Relaxed crystal structures

H2SO4 (C2/c), relaxed in PBE:
{"group": "C2/c", "cell": {"a": 8.081, "b": 5.326, "c": 9.587, "beta": 108.18}, "sites": [["S", "4e", 0, 0.0977, 0.25], ["O", "8f", 0.1579, -0.0408, 0.3192], ["O", "8f", 0.0232, 0.2753, 0.1272], ["H", "8f", 0.143, 0.351, 0.1555]]}

BeSO4·H2O (Cc), relaxed in PBE:
{"group": "Cc", "cell": {"a": 7.154, "b": 7.199, "c": 7.851, "beta": 105.3}, "sites": [["Be", "4a", 0.0535, 0.7691, 0.107], ["S", "4a", 0.1477, 0.1366, 0.9791], ["O", "4a", 0.1523, 0.9331, 0.0152], ["O", "4a", 0.8468, 0.699, 0.9778], ["O", "4a", 1.0194, 0.8334, 0.2961], ["O", "4a", 0.074, 0.2403, 0.1093], ["O", "4a", 0.2045, 0.5986, 0.122], ["H", "4a", 0.3442, 0.6232, 0.147], ["H", "4a", 0.1732, 0.4664, 0.1366]]}

LiHSO4 (P21), relaxed in PBE:
{"group": "P2_1", "cell": {"a": 5.131, "b": 7.204, "c": 5.154, "beta": 86.41}, "sites": [["S", "2a", 0.7438, 0.623, 0.8406], ["O", "2a", 0.5125, 0.7466, 0.876], ["O", "2a", 0.9414, 0.6941, 0.6512], ["O", "2a", 0.8382, 0.5646, 0.0892], ["O", "2a", 0.6402, 0.438, 0.7004], ["H", "2a", 0.5621, 0.3539, 0.8418], ["Li", "2a", 0.2344, 0.861, 0.6683]]}

Al(SO4)(OH) (C2/c), relaxed in PBE:
{"group": "C2/c", "cell": {"a": 6.817, "b": 7.756, "c": 6.98, "beta": 116.65}, "sites": [["Al", "4a", 0, 0, 0], ["H", "4e", 0, 0.209, 0.25], ["S", "4e", 0, 0.6625, 0.25], ["O", "4e", 0, 0.0837, 0.25], ["O", "8f", 0.0744, 0.2261, 0.6198], ["O", "8f", 0.1836, 0.4491, 0.8924]]}

Be2(HSO4)2(SO4) (C2), relaxed in PBE:
{"group": "C2", "cell": {"a": 13.108, "b": 8.167, "c": 4.888, "beta": 92.91}, "sites": [["S", "2a", 0, 0, 0], ["S", "4c", 0.757, 0.1896, 0.3434], ["Be", "4c", 0.8232, 0.8559, 0.1875], ["O", "4c", 0.9433, 0.8908, 0.1904], ["O", "4c", 0.9239, 0.0991, 0.8425], ["O", "4c", 0.7517, 0.0152, 0.2642], ["O", "4c", 0.868, 0.2412, 0.4129], ["O", "4c", 0.6954, 0.2103, 0.587], ["O", "4c", 0.7221, 0.2982, 0.12], ["H", "4c", 0.8984, 0.1805, 0.5889]]}

Be2(HSO4)2(SO4) (C2), relaxed in PBE:
{"group": "C2", "cell": {"a": 13.681, "b": 8.18, "c": 4.644, "beta": 116.7}, "sites": [["S", "2a", 0, 0, 0], ["S", "4c", 0.8162, 0.478, 0.9346], ["Be", "4c", 0.7767, 0.1408, 0.676], ["O", "4c", 0.9069, 0.1071, 0.7964], ["O", "4c", 0.9716, 0.8926, 0.2124], ["O", "4c", 0.7598, 0.3305, 0.7461], ["O", "4c", 0.937, 0.4532, 0.1163], ["O", "4c", 0.7764, 0.5076, 0.1779], ["O", "4c", 0.7901, 0.6213, 0.7156], ["H", "2a", 0, 0.4557, 0], ["H", "2b", 0, 0.9093, 0.5]]}

Be2(HSO4)2(SO4) (P1), relaxed in PBE:
{"group": "P1", "cell": {"a": 8.37, "b": 7.915, "c": 4.729, "alpha": 113.67, "beta": 114.37, "gamma": 61.71}, "sites": [["S", "1a", 0, 0, 0], ["S", "1a", 0.3373, 0.2824, 0.8903], ["S", "1a", 0.7206, 0.6564, 0.0787], ["Be", "1a", 0.6558, 0.905, 0.6978], ["Be", "1a", 0.0907, 0.3572, 0.2771], ["O", "1a", 0.8093, 0.008, 0.9465], ["O", "1a", 1.0081, 0.1941, 0.2219], ["O", "1a", 0.1467, 0.8376, 0.1843], ["O", "1a", 0.0532, 0.9437, 0.7125], ["O", "1a", 0.4471, 0.0857, 0.7201], ["O", "1a", 0.9307, 0.5634, 0.2078], ["O", "1a", 0.4649, 0.3898, 0.1605], ["O", "1a", 0.6277, 0.5185, 0.9867], ["O", "1a", 0.2378, 0.2571, 0.0552], ["O", "1a", 0.6839, 0.7147, 0.7871], ["O", "1a", 0.2085, 0.4085, 0.6635], ["O", "1a", 0.6507, 0.8436, 0.3243], ["H", "1a", 0.528, 0.4448, 0.0885], ["H", "1a", 0.1179, 0.8679, 0.3894]]}

HBSO5 (I212121), relaxed in PBE:
{"group": "I2_12_12_1", "cell": {"a": 4.558, "b": 8.151, "c": 9.742}, "sites": [["B", "4c", 0, 0.25, 0.9107], ["S", "4a", 0.609, 0, 0.25], ["O", "4b", 0.25, 0.3141, 0], ["H", "4b", 0.25, 0.4373, 0], ["O", "8d", 0.8842, 0.3879, 0.8318], ["O", "8d", 0.268, 0.5969, 0.8491]]}

O2N2H4S (Fdd2), relaxed in PBE:
{"group": "Fdd2", "cell": {"a": 7.655, "b": 16.957, "c": 7.132}, "sites": [["S", "8a", 0, 0, 0], ["O", "16b", 0.1476, 0.0331, 0.9004], ["N", "16b", 0.9212, 0.0729, 0.1287], ["H", "16b", 0.8237, 0.0542, 0.2179], ["H", "16b", 0.018, 0.1027, 0.2011]]}

O2N2H4S (Fdd2), relaxed in PBE:
{"group": "Fdd2", "cell": {"a": 9.364, "b": 17.451, "c": 4.753}, "sites": [["S", "8a", 0, 0, 0], ["O", "16b", 0.9367, 0.0625, 0.1602], ["N", "16b", 0.1245, 0.0264, 0.776], ["H", "16b", 0.2224, 0.0311, 0.8707], ["H", "16b", 0.0991, 0.0737, 0.6594]]}

CsHSO3 (R3m), relaxed in PBE:
{"group": "R3m", "cell": {"a": 6.331, "c": 9.962}, "sites": [["Cs", "3a", 0, 0, 0], ["S", "3a", 0, 0, 0.4706], ["H", "3a", 0, 0, 0.6074], ["O", "9b", 0.13, 0.26, 0.4315]]}
